Relaxed structures: P42/n Zr3Si(100) on Pnma Cr3C2(001)

1 cell of Zr3Si(100) on 4 of Cr3C2(001), with [001] along [100]; the film is strained by +1.4% and +0.0% in the plane and −0.5% along its normal. The learned potential PET-MAD placed the film on the substrate, for up to three pairs of terminations. DFT then relaxed up to 6 Å on each side of the interface, with the rest of the substrate held and the rest of the film rigid, and the same atoms of each slab alone.

The interface (32 C, 48 Cr, 12 Si and 36 Zr atoms), relaxed in r2SCAN+rVV10:
128
Lattice="0 5.4321 0 -11.1592 0 0 0 0 40.32" pbc="T T F"
C -9.071 3.154 6.905
C -6.281 3.154 6.905
C -3.492 3.154 6.905
C -0.702 3.154 6.905
Cr -10.465 1.8 7.065
Cr -7.676 1.8 7.065
Cr -4.886 1.8 7.065
Cr -2.096 1.8 7.065
Cr -10.464 4.395 7.447
Cr -7.675 4.395 7.447
Cr -4.885 4.395 7.447
Cr -2.095 4.395 7.447
C -9.069 0.463 7.635
C -6.279 0.463 7.635
C -3.49 0.463 7.635
C -0.7 0.463 7.635
Cr -9.067 2.804 8.993
Cr -6.277 2.804 8.993
Cr -3.488 2.804 8.993
Cr -0.698 2.804 8.993
Cr -10.465 0.763 9.21
Cr -7.675 0.763 9.21
Cr -4.885 0.763 9.21
Cr -2.095 0.763 9.21
C -10.462 4.19 9.439
C -7.673 4.19 9.439
C -4.883 4.19 9.439
C -2.093 4.19 9.439
C -9.069 1.323 10.572
C -6.279 1.323 10.572
C -3.489 1.323 10.572
C -0.699 1.323 10.572
Cr -9.069 4.733 10.793
Cr -6.279 4.733 10.793
Cr -3.49 4.733 10.793
Cr -0.7 4.733 10.793
Cr -10.464 2.659 11.171
Cr -7.674 2.659 11.171
Cr -4.884 2.659 11.171
Cr -2.094 2.659 11.171
C -10.476 4.907 12.327
C -7.681 4.896 12.309
C -4.872 4.864 12.297
C -2.087 4.893 12.319
Cr -9.091 1.032 12.59
Cr -6.28 1.01 12.59
Cr -3.456 1.016 12.602
Cr -0.706 1.029 12.6
Cr -6.282 3.703 13.103
Cr -3.464 3.718 13.141
Cr -9.092 3.757 13.139
Cr -0.699 3.752 13.157
C -4.865 2.137 13.44
C -10.482 2.202 13.418
C -7.673 2.172 13.396
C -2.091 2.174 13.459
Cr -4.86 5.392 14.444
Cr -7.673 5.42 14.476
Cr -10.514 5.413 14.621
Cr -2.06 5.41 14.624
Cr -9.118 2.066 14.918
Cr -3.514 2.05 15.009
Cr -0.688 2.046 14.975
Cr -6.223 2.062 14.971
C -6.268 4.042 15.087
C -3.446 4.033 15.157
C -9.113 4.069 15.168
C -0.668 4.058 15.236
C -7.656 1.444 16.109
C -10.463 1.438 16.323
C -2.136 1.448 16.277
Cr -7.695 3.496 16.36
Cr -6.221 0.04 16.483
Cr -3.604 0.055 16.546
C -4.907 1.549 16.514
Cr -4.88 3.549 16.492
Cr -2.04 3.487 16.502
Cr -8.976 0.153 16.601
Cr -10.462 3.465 16.58
Cr -0.774 0.234 16.936
Zr -6.64 1.988 18.127
Zr -3.37 1.958 18.317
Si -7.563 4.839 18.408
Si -2.596 4.609 18.543
Zr -9.941 0.608 18.979
Zr -0.364 3.323 19.203
Zr -5.107 4.787 19.43
Zr -8.201 3.252 20.374
Zr -1.491 0.653 20.509
Si -5.361 2.145 20.451
Zr -2.953 3.415 21.164
Zr -7.489 0.589 21.359
Si -10.244 1.849 21.368
Zr -10.377 4.607 22.068
Zr -4.076 0.763 22.428
Zr -6.209 3.525 22.721
Si -1.75 4.902 23.12
Zr -1 2.141 23.275
Zr -9.093 2.134 23.887
Si -8.326 4.91 24.045
Zr -3.84 3.514 24.477
Zr -5.963 0.795 24.762
Zr -10.92 4.57 25.094
Zr -2.623 0.672 25.553
Si -11.086 1.804 25.826
Zr -7.034 3.393 25.946
Zr -8.626 0.584 26.689
Si -4.571 2.169 26.804
Zr -1.872 3.299 27.084
Zr -4.737 4.834 27.541
Zr -9.691 3.184 27.87
Zr -0.656 0.464 28.152
Si -7.333 4.491 28.589
Zr -6.585 1.84 28.728
Zr -3.488 1.843 29.375
Si -2.73 4.511 29.521
Zr -9.419 0.403 29.989
Zr -0.35 3.246 30.222
Zr -5.342 4.827 30.542
Zr -8.154 3.341 31.118
Si -5.489 2.16 31.263
Zr -1.423 0.609 31.447
Zr -3.015 3.401 32.172
Si -10.161 1.762 32.307
Zr -7.511 0.69 32.517
Zr -10.389 4.538 32.833
Zr -4.229 0.665 33.18
Zr -5.937 3.668 33.413

The strained slab of P42/n Zr3Si(100) alone (12 Si and 36 Zr atoms), relaxed in r2SCAN+rVV10:
48
Lattice="0 5.4321 0 -11.1592 0 0 0 0 28.8" pbc="T T F"
Zr -6.715 2.063 6.775
Si -7.393 4.885 6.803
Zr -3.488 1.982 7.239
Si -2.71 4.597 7.28
Zr -9.614 0.579 7.832
Zr -0.399 3.359 8.162
Zr -5.191 4.875 8.301
Zr -8.198 3.364 8.943
Si -5.475 2.216 9.111
Zr -1.485 0.692 9.198
Zr -3.006 3.455 9.97
Si -10.176 1.879 10.112
Zr -7.47 0.712 10.256
Zr -10.323 4.645 10.807
Zr -4.105 0.872 11.15
Zr -6.233 3.588 11.44
Si -1.741 4.988 11.864
Zr -0.991 2.226 12.019
Zr -9.084 2.22 12.631
Si -8.316 4.996 12.789
Zr -3.83 3.599 13.221
Zr -5.953 0.88 13.506
Zr -10.91 4.655 13.838
Zr -2.613 0.757 14.297
Si -11.077 1.889 14.57
Zr -7.024 3.478 14.69
Zr -8.617 0.67 15.434
Si -4.561 2.254 15.548
Zr -1.862 3.385 15.828
Zr -4.727 4.92 16.285
Zr -9.681 3.269 16.614
Zr -0.647 0.549 16.897
Si -7.323 4.576 17.333
Zr -6.576 1.926 17.473
Zr -3.478 1.929 18.119
Si -2.72 4.596 18.265
Zr -9.409 0.488 18.733
Zr -0.341 3.332 18.966
Zr -5.332 4.912 19.286
Zr -8.145 3.426 19.862
Si -5.479 2.245 20.007
Zr -1.413 0.695 20.192
Zr -3.006 3.487 20.917
Si -10.151 1.848 21.052
Zr -7.501 0.775 21.261
Zr -10.38 4.623 21.577
Zr -4.22 0.751 21.924
Zr -5.927 3.754 22.157

The interface (32 C, 48 Cr, 12 Si and 36 Zr atoms), relaxed in r2SCAN+rVV10:
128
Lattice="0 5.4321 0 -11.1592 0 0 0 0 40.32" pbc="T T F"
C -9.071 3.154 6.891
C -6.281 3.154 6.891
C -3.492 3.154 6.891
C -0.702 3.154 6.891
Cr -10.465 1.8 7.052
Cr -7.676 1.8 7.052
Cr -4.886 1.8 7.052
Cr -2.096 1.8 7.052
Cr -10.464 4.395 7.434
Cr -7.675 4.395 7.434
Cr -4.885 4.395 7.434
Cr -2.095 4.395 7.434
C -9.069 0.463 7.622
C -6.279 0.463 7.622
C -3.49 0.463 7.622
C -0.7 0.463 7.622
Cr -9.067 2.804 8.98
Cr -6.277 2.804 8.98
Cr -3.488 2.804 8.98
Cr -0.698 2.804 8.98
Cr -10.465 0.763 9.196
Cr -7.675 0.763 9.196
Cr -4.885 0.763 9.196
Cr -2.095 0.763 9.196
C -10.462 4.19 9.425
C -7.673 4.19 9.425
C -4.883 4.19 9.425
C -2.093 4.19 9.425
C -9.069 1.323 10.559
C -6.279 1.323 10.559
C -3.489 1.323 10.559
C -0.699 1.323 10.559
Cr -9.069 4.733 10.779
Cr -6.279 4.733 10.779
Cr -3.49 4.733 10.779
Cr -0.7 4.733 10.779
Cr -10.464 2.659 11.157
Cr -7.674 2.659 11.157
Cr -4.884 2.659 11.157
Cr -2.094 2.659 11.157
C -10.477 4.881 12.303
C -7.673 4.901 12.307
C -4.869 4.911 12.306
C -2.092 4.869 12.297
Cr -9.084 1.014 12.573
Cr -6.263 1.028 12.573
Cr -3.479 1.03 12.593
Cr -0.71 1.015 12.589
Cr -9.074 3.715 13.092
Cr -3.487 3.736 13.134
Cr -0.71 3.708 13.133
Cr -6.259 3.75 13.1
C -10.489 2.139 13.444
C -7.679 2.178 13.371
C -4.858 2.19 13.413
C -2.089 2.14 13.492
Cr -4.841 0.027 14.545
Cr -10.488 5.41 14.528
Cr -7.662 5.43 14.492
Cr -2.081 5.392 14.518
Cr -9.098 2.038 14.937
Cr -6.257 2.094 14.9
Cr -0.731 2.036 15.025
Cr -3.427 2.093 15.027
C -9.074 4.03 15.053
C -6.262 4.134 15.108
C -0.712 4.045 15.163
C -3.489 4.076 15.176
C -7.68 1.397 16.134
C -4.857 1.534 16.228
Cr -7.641 3.473 16.318
C -10.461 1.429 16.378
Cr -10.452 3.463 16.426
Cr -4.953 3.597 16.448
Cr -9.064 5.389 16.527
Cr -0.772 0.093 16.603
C -2.116 1.601 16.639
Cr -2.089 3.597 16.594
Cr -3.438 0.104 16.653
Cr -6.239 0.256 16.725
Zr -8.813 1.91 18.088
Zr -3.904 2.257 18.312
Zr -0.811 1.942 18.645
Si -4.753 5.02 18.668
Zr -10.611 4.597 18.805
Zr -7.314 4.383 18.876
Zr -2.278 4.583 19.651
Si -8.947 0.515 20.392
Zr -6.278 1.456 20.376
Zr -9.124 3.167 20.983
Zr -2.981 1.578 21.189
Zr -5.114 4.129 21.276
Si -0.676 3.092 21.565
Zr -11.142 0.361 21.955
Zr -7.905 0.211 22.765
Si -7.134 2.87 22.778
Zr -2.703 4.326 23.174
Zr -4.827 1.612 23.459
Zr -9.784 3.27 23.79
Zr -1.487 1.735 24.25
Si -9.95 0.603 24.523
Zr -5.897 4.446 24.642
Zr -7.49 1.823 25.386
Si -3.434 0.238 25.501
Zr -0.735 4.54 25.781
Zr -3.601 3.005 26.238
Zr -8.555 4.656 26.567
Zr -10.679 1.944 26.849
Si -6.196 3.344 27.285
Zr -5.427 0.565 27.44
Zr -2.362 0.57 28.053
Si -1.61 3.333 28.21
Zr -8.284 1.914 28.629
Zr -10.398 4.628 28.929
Zr -4.193 3.012 29.274
Zr -7.037 4.497 29.78
Si -4.337 0.244 29.971
Zr -0.342 1.791 30.108
Zr -1.886 4.449 30.87
Si -9.025 0.56 30.975
Zr -6.319 1.691 31.196
Zr -9.245 3.218 31.803
Zr -2.945 1.675 31.903
Zr -4.986 4.336 32.209
Zr -11.01 0.32 32.81
Si -0.631 2.917 32.755
Zr -7.841 0.332 33.363
Si -7.092 3.113 33.438

The strained slab of P42/n Zr3Si(100) alone (12 Si and 36 Zr atoms), relaxed in r2SCAN+rVV10:
48
Lattice="0 5.4321 0 -11.1592 0 0 0 0 28.8" pbc="T T F"
Zr -8.501 2.071 6.667
Zr -10.303 4.561 6.92
Zr -4.059 2.916 7.226
Zr -6.965 4.544 7.534
Si -4.327 0.156 7.732
Zr -0.331 1.827 7.866
Zr -1.853 4.484 8.578
Si -8.974 0.586 8.819
Zr -6.291 1.727 8.958
Zr -9.134 3.259 9.494
Zr -2.958 1.635 9.835
Zr -5.078 4.238 10.068
Si -0.578 2.945 10.522
Zr -10.998 0.279 10.679
Zr -7.897 0.244 11.334
Si -7.151 2.907 11.465
Zr -2.666 4.318 11.898
Zr -4.79 1.604 12.183
Zr -9.747 3.261 12.514
Zr -1.45 1.727 12.973
Si -9.913 0.595 13.247
Zr -5.86 4.438 13.366
Zr -7.453 1.815 14.11
Si -3.397 0.23 14.225
Zr -0.698 4.532 14.505
Zr -3.564 2.997 14.962
Zr -8.517 4.647 15.291
Zr -10.642 1.935 15.573
Si -6.159 3.335 16.009
Zr -5.389 0.557 16.164
Zr -2.325 0.562 16.776
Si -1.573 3.325 16.934
Zr -8.247 1.905 17.353
Zr -10.361 4.62 17.653
Zr -4.155 3.003 17.998
Zr -6.999 4.489 18.504
Si -4.3 0.235 18.695
Zr -0.305 1.783 18.832
Zr -1.848 4.441 19.594
Si -8.988 0.551 19.698
Zr -6.282 1.683 19.92
Zr -9.208 3.21 20.527
Zr -2.908 1.667 20.627
Zr -4.949 4.328 20.933
Zr -10.973 0.311 21.534
Si -0.593 2.908 21.479
Zr -7.804 0.324 22.087
Si -7.054 3.105 22.162

The interface (32 C, 48 Cr, 12 Si and 36 Zr atoms), relaxed in r2SCAN+rVV10:
128
Lattice="0 5.4321 0 -11.1592 0 0 0 0 40.32" pbc="T T F"
C -9.071 3.154 6.824
C -6.281 3.154 6.824
C -3.492 3.154 6.824
C -0.702 3.154 6.824
Cr -10.465 1.8 6.984
Cr -7.676 1.8 6.984
Cr -4.886 1.8 6.984
Cr -2.096 1.8 6.984
Cr -10.464 4.395 7.366
Cr -7.675 4.395 7.366
Cr -4.885 4.395 7.366
Cr -2.095 4.395 7.366
C -9.069 0.463 7.554
C -6.279 0.463 7.554
C -3.49 0.463 7.554
C -0.7 0.463 7.554
Cr -9.067 2.804 8.912
Cr -6.277 2.804 8.912
Cr -3.488 2.804 8.912
Cr -0.698 2.804 8.912
Cr -10.465 0.763 9.129
Cr -7.675 0.763 9.129
Cr -4.885 0.763 9.129
Cr -2.095 0.763 9.129
C -10.462 4.19 9.358
C -7.673 4.19 9.358
C -4.883 4.19 9.358
C -2.093 4.19 9.358
C -9.069 1.323 10.491
C -6.279 1.323 10.491
C -3.489 1.323 10.491
C -0.699 1.323 10.491
Cr -9.069 4.733 10.712
Cr -6.279 4.733 10.712
Cr -3.49 4.733 10.712
Cr -0.7 4.733 10.712
Cr -10.464 2.659 11.089
Cr -7.674 2.659 11.089
Cr -4.884 2.659 11.089
Cr -2.094 2.659 11.089
C -10.46 4.897 12.238
C -7.668 4.887 12.239
C -4.883 4.875 12.238
C -2.098 4.91 12.237
Cr -9.064 1.016 12.517
Cr -6.279 1.025 12.516
Cr -3.482 1.029 12.527
Cr -0.7 1.017 12.501
Cr -0.706 3.733 13.014
Cr -9.059 3.724 13.052
Cr -6.277 3.729 13.07
Cr -3.484 3.737 13.062
C -10.454 2.177 13.309
C -2.105 2.182 13.335
C -4.887 2.149 13.394
C -7.658 2.159 13.361
Cr -2.051 0.015 14.492
Cr -10.509 5.409 14.476
Cr -7.664 5.417 14.466
Cr -4.899 5.431 14.472
Cr -0.673 2.054 14.811
Cr -9.053 2.034 14.886
Cr -6.265 2.052 14.926
Cr -3.542 2.122 14.943
C -9.059 3.996 15.039
C -0.669 4.058 14.974
C -6.264 4.067 15.094
C -3.458 4.076 15.083
C -2.125 1.564 16.111
C -10.401 1.417 16.152
C -7.722 1.397 16.198
Cr -10.536 3.469 16.355
Cr -7.668 3.462 16.408
Cr -1.924 3.631 16.374
Cr -3.531 0.102 16.49
C -4.876 1.55 16.456
Cr -4.897 3.586 16.459
Cr -9.119 5.326 16.521
Cr -6.354 0.108 16.623
Cr -0.74 0.657 16.972
Zr -3.155 2.336 18.148
Zr -9.008 1.665 18.206
Si -2.33 4.988 18.43
Zr -10.947 4.191 18.82
Zr -4.994 0.226 18.952
Zr -7.651 4.242 19.202
Zr -0.905 1.389 19.94
Si -5.159 3.034 19.895
Si -9.588 2.721 20.752
Zr -2.721 4.224 20.898
Zr -7.019 1.518 21.094
Zr -9.794 0.051 21.524
Zr -3.655 1.603 21.836
Zr -5.815 4.376 22.185
Si -1.246 0.357 22.604
Zr -0.489 3.009 22.73
Zr -8.62 3.024 23.368
Si -7.852 0.368 23.526
Zr -3.366 4.403 23.958
Zr -5.489 1.684 24.243
Zr -10.446 0.027 24.575
Zr -2.149 1.562 25.034
Si -10.613 2.693 25.307
Zr -6.56 4.282 25.427
Zr -8.153 1.474 26.171
Si -4.097 3.058 26.285
Zr -1.398 4.189 26.565
Zr -4.263 0.292 27.022
Zr -9.217 4.073 27.352
Zr -0.182 1.353 27.634
Si -6.859 5.385 28.07
Zr -6.089 2.732 28.225
Zr -3.026 2.716 28.832
Si -2.254 5.373 28.974
Zr -8.94 1.351 29.5
Zr -11.042 4.103 29.746
Zr -4.853 0.294 30.052
Zr -7.67 4.252 30.575
Si -5.024 3.052 30.759
Zr -0.975 1.464 30.877
Zr -2.575 4.257 31.637
Si -9.668 2.706 31.813
Zr -7.018 1.64 32.041
Zr -9.828 0.035 32.468
Zr -3.604 1.598 32.695
Zr -5.587 4.52 32.9
Si -1.211 0.307 33.521
Zr -0.555 2.921 33.514

The strained slab of P42/n Zr3Si(100) alone (12 Si and 36 Zr atoms), relaxed in r2SCAN+rVV10:
48
Lattice="0 5.4321 0 -11.1592 0 0 0 0 28.8" pbc="T T F"
Si -2.264 0.044 6.648
Zr -2.908 2.829 6.633
Zr -9.107 1.205 7.322
Zr -11.033 4.174 7.479
Zr -4.791 0.322 7.731
Zr -7.649 4.129 8.173
Si -4.982 3.044 8.355
Zr -0.941 1.498 8.567
Zr -2.491 4.278 9.305
Si -9.633 2.71 9.452
Zr -6.97 1.513 9.622
Zr -9.791 0.031 10.14
Zr -3.609 1.636 10.452
Zr -5.723 4.433 10.687
Si -1.227 0.363 11.215
Zr -0.476 3.029 11.367
Zr -8.562 3.028 11.971
Si -7.795 0.372 12.129
Zr -3.308 4.407 12.561
Zr -5.431 1.689 12.845
Zr -10.389 0.032 13.177
Zr -2.091 1.566 13.636
Si -10.555 2.698 13.909
Zr -6.502 4.287 14.029
Zr -8.095 1.478 14.773
Si -4.039 3.063 14.887
Zr -1.34 4.193 15.168
Zr -4.206 0.296 15.624
Zr -9.159 4.078 15.954
Zr -0.125 1.358 16.236
Si -6.801 5.39 16.672
Zr -6.031 2.736 16.827
Zr -2.969 2.72 17.435
Si -2.196 5.378 17.576
Zr -8.882 1.355 18.103
Zr -10.984 4.107 18.348
Zr -4.795 0.298 18.654
Zr -7.612 4.256 19.177
Si -4.966 3.056 19.361
Zr -0.917 1.468 19.479
Zr -2.518 4.261 20.239
Si -9.61 2.71 20.416
Zr -6.96 1.644 20.643
Zr -9.77 0.04 21.07
Zr -3.546 1.603 21.297
Zr -5.529 4.524 21.502
Si -1.154 0.312 22.123
Zr -0.497 2.925 22.116
